Relaxed surfaces of HfOs2Ta2W12Nb2 (C2/m)

Miller indices refer to the conventional cell with roughly a = 60.9 Å, b = 3.2 Å, c = 6.4 Å, beta = 93.0°. A slab's termination, or an adsorbate's site, needn't be the most stable one. Unless it was free, the lattice is the bulk crystal's, which may come from another functional.

A (100) slab (4 Hf, 8 Nb, 8 Os, 8 Ta and 48 W atoms), relaxed in r2SCAN with the first 56 atoms held:
76
Lattice="3.1884 0 0 0 12.7689 0 0 0 45.4453" pbc="T T F"
W 1.594 1.597 12.39
W 1.594 4.791 12.383
W 1.594 7.982 12.39
W 1.594 11.176 12.383
W 0 0.016 13.926
W 0 3.18 13.936
W 0 6.4 13.926
W 0 9.564 13.936
W 1.594 1.611 15.556
Nb 1.594 4.777 15.56
W 1.594 7.995 15.556
Nb 1.594 11.162 15.56
Nb 0 0.009 17.175
W 0 3.171 17.177
Nb 0 6.393 17.175
W 0 9.556 17.177
W 1.594 1.603 18.777
W 1.594 4.768 18.787
W 1.594 7.988 18.777
W 1.594 11.153 18.787
W 0 3.184 20.35
W 0 6.376 20.36
W 0 9.569 20.35
W 0 12.761 20.36
W 1.594 1.59 21.935
W 1.594 4.783 21.935
W 1.594 7.974 21.935
W 1.594 11.167 21.935
W 0 3.185 23.51
W 0 6.377 23.51
W 0 9.57 23.51
W 0 12.761 23.51
W 1.594 1.591 25.095
W 1.594 4.783 25.085
W 1.594 7.975 25.095
W 1.594 11.168 25.085
W 0 0.007 26.658
W 0 3.171 26.668
W 0 6.391 26.658
W 0 9.556 26.668
W 1.594 1.603 28.268
Nb 1.594 4.766 28.27
W 1.594 7.988 28.268
Nb 1.594 11.151 28.27
W 0 3.164 29.889
Nb 0 6.382 29.885
W 0 9.549 29.889
Nb 0 12.767 29.885
W 1.594 1.595 31.509
W 1.594 4.759 31.519
W 1.594 7.979 31.509
W 1.594 11.144 31.519
W 0 3.178 33.055
W 0 6.368 33.062
W 0 9.562 33.055
W 0 12.752 33.062
Hf 0 3.053 7.614
Hf 0 6.53 7.612
Os 1.594 4.791 9.103
Os 1.594 1.678 9.22
Os 1.594 7.905 9.219
Os 1.594 11.17 9.329
Ta 0 9.595 10.646
Ta 0 12.752 10.639
Ta 0 6.387 10.746
Ta 0 3.193 10.75
Ta 1.594 7.963 34.696
Ta 1.594 11.163 34.701
Ta 1.594 1.597 34.797
Ta 1.594 4.758 34.803
Os 0 3.174 36.11
Os 0 6.449 36.231
Os 0 12.679 36.232
Os 0 9.563 36.336
Hf 1.594 7.827 37.832
Hf 1.594 11.302 37.834

A (100) slab (2 Hf, 4 Nb, 4 Os, 4 Ta and 24 W atoms), relaxed in r2SCAN with the first 26 atoms held:
38
Lattice="3.1884 0 0 0 6.3845 0 0 0 43.7858" pbc="T T F"
W 1.594 1.597 12.39
W 1.594 4.791 12.383
W 0 0.016 13.926
W 0 3.18 13.936
W 1.594 1.611 15.556
Nb 1.594 4.777 15.56
Nb 0 0.009 17.175
W 0 3.171 17.177
W 1.594 1.603 18.777
W 1.594 4.768 18.787
W 0 3.184 20.35
W 0 6.376 20.36
W 1.594 1.59 21.935
W 1.594 4.783 21.935
W 0 3.185 23.51
W 0 6.377 23.51
W 1.594 1.591 25.095
W 1.594 4.783 25.085
W 0 0.007 26.658
W 0 3.171 26.668
W 1.594 1.603 28.268
Nb 1.594 4.766 28.27
W 0 3.164 29.889
Nb 0 6.382 29.885
W 1.594 1.595 31.509
W 1.594 4.759 31.519
Hf 0 0.002 7.532
Hf 0 3.193 7.532
Os 1.594 1.599 9.124
Os 1.594 4.788 9.118
Ta 0 3.194 10.745
Ta 0 6.383 10.74
W 0 3.179 33.025
W 0 6.368 33.031
Ta 1.594 1.581 34.748
Ta 1.594 4.775 34.755
Os 0 3.174 36.051
Os 0 6.373 36.055

A (10 0 -1) slab (6 Hf, 12 Nb, 12 Os, 12 Ta and 72 W atoms), relaxed in r2SCAN with the first 38 atoms held:
114
Lattice="3.1884 0 0 1.5942 42.9625 0 0 0 26.4274" pbc="T T F"
W 1.594 4.391 12.046
Nb 3.188 6.652 12.047
Nb 1.594 8.936 12.041
W 1.594 13.427 12.024
Os 1.594 17.969 12.041
W 3.188 2.161 12.057
W 3.188 11.214 12.055
Ta 3.188 15.718 12.05
Hf 3.188 20.271 12.08
Os 1.594 22.573 12.12
Ta 3.188 24.824 12.111
W 1.594 27.115 12.136
W 3.188 29.328 12.106
Nb 1.594 31.606 12.12
Nb 3.188 33.89 12.114
W 1.594 36.151 12.114
W 3.188 38.381 12.104
W 1.594 40.632 12.09
W 3.188 42.873 12.071
W 1.594 2.151 14.282
W 3.188 4.419 14.286
W 1.594 6.669 14.325
W 3.188 8.949 14.344
W 1.594 11.178 14.293
Ta 3.188 13.46 14.311
Os 1.594 15.712 14.3
Hf 3.188 18.019 14.343
W 3.188 27.088 14.341
W 3.188 40.621 14.333
W 1.594 42.864 14.312
Os 1.594 20.325 14.385
Ta 3.188 22.577 14.374
W 1.594 24.86 14.392
W 1.594 29.368 14.361
W 3.188 31.619 14.399
W 1.594 33.886 14.403
W 3.188 36.135 14.373
W 1.594 38.379 14.352
Hf 3.189 24.784 7.411
Nb 3.189 11.15 7.512
Nb 1.595 13.492 7.472
Ta 3.188 20.297 7.549
W 1.594 4.382 7.643
W 3.189 6.649 7.65
W 1.595 8.873 7.639
W 3.188 15.745 7.648
W 1.595 17.915 7.57
Ta 3.189 29.292 7.574
Nb 1.594 36.084 7.558
Nb 3.188 38.433 7.564
W 3.188 2.14 7.665
Os 1.595 22.466 7.688
W 1.594 31.638 7.683
W 3.189 33.822 7.719
W 1.593 40.666 7.71
W 3.188 42.864 7.686
Os 1.594 27.108 7.76
W 1.594 2.151 9.814
W 3.189 4.393 9.791
W 1.594 6.649 9.769
W 3.189 8.944 9.76
W 1.595 11.197 9.765
W 3.189 13.449 9.791
W 1.595 15.675 9.772
Ta 3.189 17.992 9.771
Os 1.595 20.196 9.774
Hf 3.189 22.56 9.781
Ta 3.188 27.056 9.817
W 3.188 31.575 9.815
W 1.594 33.89 9.835
W 3.188 36.144 9.839
W 1.594 38.369 9.849
W 1.594 42.873 9.845
Os 1.594 24.846 9.866
W 1.594 29.38 9.862
W 3.188 40.616 9.855
Nb 3.189 2.14 16.576
Nb 1.594 4.426 16.574
W 3.189 6.708 16.595
W 1.594 8.895 16.558
Ta 3.189 11.232 16.61
Os 1.595 13.446 16.562
Hf 3.189 15.733 16.643
W 3.189 24.824 16.638
Nb 1.595 27.09 16.65
Nb 3.189 29.377 16.648
W 1.594 31.64 16.642
W 3.189 33.88 16.628
W 1.594 36.138 16.618
W 3.188 38.39 16.597
W 1.594 40.635 16.583
W 3.188 42.861 16.578
Os 1.594 18.104 16.652
Ta 3.188 20.308 16.664
W 1.594 22.62 16.671
Os 1.594 11.167 18.661
Os 1.594 15.833 18.736
W 1.594 38.398 18.742
W 3.188 40.64 18.74
W 1.594 2.163 18.801
W 3.189 4.418 18.787
W 1.594 6.639 18.764
Ta 3.188 8.977 18.845
W 3.188 22.606 18.803
W 3.188 31.638 18.804
W 1.594 33.887 18.784
W 3.188 36.139 18.754
W 1.594 42.876 18.753
Ta 3.189 18 18.88
W 1.593 20.393 18.86
W 1.594 24.865 18.852
W 3.189 27.09 18.854
W 1.595 29.376 18.859
Hf 3.189 13.506 19.009

A (601) slab (4 Hf, 8 Nb, 8 Os, 8 Ta and 48 W atoms), relaxed in r2SCAN with the first 32 atoms held:
76
Lattice="3.1884 0 0 1.5942 36.8512 0 0 0 27.0069" pbc="T T F"
Os 1.594 3.122 11.398
W 3.188 28.438 11.545
W 3.188 17 11.618
Hf 3.188 5.396 11.779
W 1.594 30.643 11.939
W 1.594 19.205 12.012
Os 1.594 7.67 12.159
Nb 3.188 32.884 12.355
W 3.188 21.421 12.451
Ta 3.188 9.878 12.587
W 1.594 35.148 12.775
W 1.594 23.62 12.881
W 1.594 12.126 12.981
W 1.594 0.457 13.216
W 3.188 25.821 13.313
W 3.188 14.317 13.437
Ta 3.188 2.71 13.613
W 1.594 28.029 13.738
W 1.594 16.539 13.821
Os 1.594 4.924 14.032
Nb 3.188 18.78 14.232
W 3.188 30.213 14.165
Hf 3.188 7.194 14.416
Nb 1.594 32.46 14.599
W 1.594 21.027 14.667
Os 1.594 9.465 14.799
W 3.188 34.701 15.011
W 3.188 23.211 15.094
Ta 3.188 11.679 15.219
W 3.188 0.071 15.395
W 1.594 25.419 15.519
W 1.594 13.931 15.616
W 1.593 31.714 7.705
W 3.188 33.7 8.029
Ta 1.594 36.023 8.332
Os 1.594 1.292 8.91
Hf 3.188 3.634 9.012
Nb 1.593 28.866 9.395
W 1.594 17.557 9.598
Os 1.594 5.846 9.712
W 3.188 31.083 9.712
W 3.188 19.612 9.897
Ta 3.189 8.002 9.976
W 1.594 33.36 10.165
W 1.594 21.808 10.336
W 1.594 10.347 10.409
W 3.188 35.523 10.578
W 3.188 24.044 10.77
Ta 3.188 0.956 10.938
W 3.189 12.438 10.859
Nb 1.595 14.731 11.105
W 1.594 26.211 11.131
W 1.593 2.227 15.881
W 3.188 27.6 15.951
W 3.188 16.075 16.072
Ta 3.188 4.594 16.246
W 1.594 29.797 16.36
Os 1.594 6.752 16.485
Nb 1.594 18.353 16.461
W 3.188 32.023 16.774
W 3.188 20.607 16.869
Hf 3.189 8.972 17.159
W 1.594 34.286 17.237
Os 1.594 11.336 17.258
W 1.594 22.806 17.306
Nb 3.189 36.678 17.531
W 3.188 25.029 17.703
Ta 3.188 13.434 17.86
W 1.594 27.195 18.067
W 1.594 15.75 18.194
W 3.188 29.418 18.48
W 3.188 17.962 18.61
W 1.594 31.635 18.88
W 1.593 20.144 19.01
W 3.188 33.668 19.211
Nb 3.188 22.269 19.426

A (60-1) slab (4 Hf, 8 Nb, 8 Os, 8 Ta and 48 W atoms), relaxed in r2SCAN with the first 32 atoms held:
76
Lattice="3.1884 0 0 1.5942 35.1383 0 0 0 27.3218" pbc="T T F"
Hf 3.188 14.344 11.409
W 1.594 4.966 11.549
W 1.594 30.833 11.707
W 3.188 21.514 11.838
Os 1.594 12.11 11.964
W 3.188 2.782 12.091
W 3.188 28.662 12.3
W 1.594 19.374 12.462
Ta 3.188 9.937 12.552
W 1.594 0.59 12.671
W 1.594 26.51 12.885
Ta 3.188 17.163 13.032
W 1.594 7.716 13.118
W 1.594 33.563 13.279
Nb 3.188 24.325 13.466
Os 1.594 14.99 13.623
W 3.188 5.586 13.717
W 3.188 31.401 13.877
Nb 1.594 22.119 14.06
Hf 3.188 12.751 14.175
Nb 1.594 3.382 14.29
W 1.594 29.239 14.473
W 3.188 19.915 14.633
Os 1.594 10.511 14.728
Nb 3.188 1.176 14.884
W 3.188 27.077 15.071
W 1.594 17.785 15.233
Ta 3.188 8.338 15.319
W 3.188 34.13 15.466
W 1.594 24.911 15.679
Ta 3.188 15.564 15.798
W 1.594 6.127 15.889
Ta 3.188 20.184 7.655
Os 1.594 18.243 8.26
Hf 3.188 15.9 8.522
Nb 1.594 25.3 8.613
W 1.594 32.291 9.137
W 3.188 23.197 9.164
Os 1.594 13.728 9.381
Nb 3.188 4.332 9.48
W 3.188 30.284 9.607
W 1.594 21.03 9.664
Ta 3.188 11.609 9.801
W 1.594 2.21 10.015
W 1.594 28.12 10.165
Ta 3.188 18.719 10.289
W 1.594 9.296 10.413
W 3.188 0.089 10.555
W 3.188 25.942 10.695
Os 1.594 16.578 10.844
W 3.188 7.213 10.986
W 3.188 33.01 11.082
W 1.594 23.739 11.263
W 1.594 31.995 16.055
Os 1.594 13.327 16.248
W 3.188 22.701 16.24
W 3.188 4.006 16.491
W 3.188 29.834 16.599
W 1.594 20.519 16.835
W 1.594 1.771 17.065
Hf 3.188 11.188 17.056
Os 1.594 8.839 17.331
W 1.594 27.64 17.254
W 3.188 18.266 17.361
W 1.594 34.715 17.654
W 1.594 16.311 17.825
W 3.188 25.412 17.781
Ta 3.188 6.796 18.077
W 3.188 32.522 18.189
W 1.594 23.294 18.317
W 1.594 4.48 18.577
W 1.594 30.37 18.719
Nb 3.188 21.179 18.874
W 3.188 2.369 19.123
W 3.188 28.365 19.185
Nb 1.594 0.256 19.711
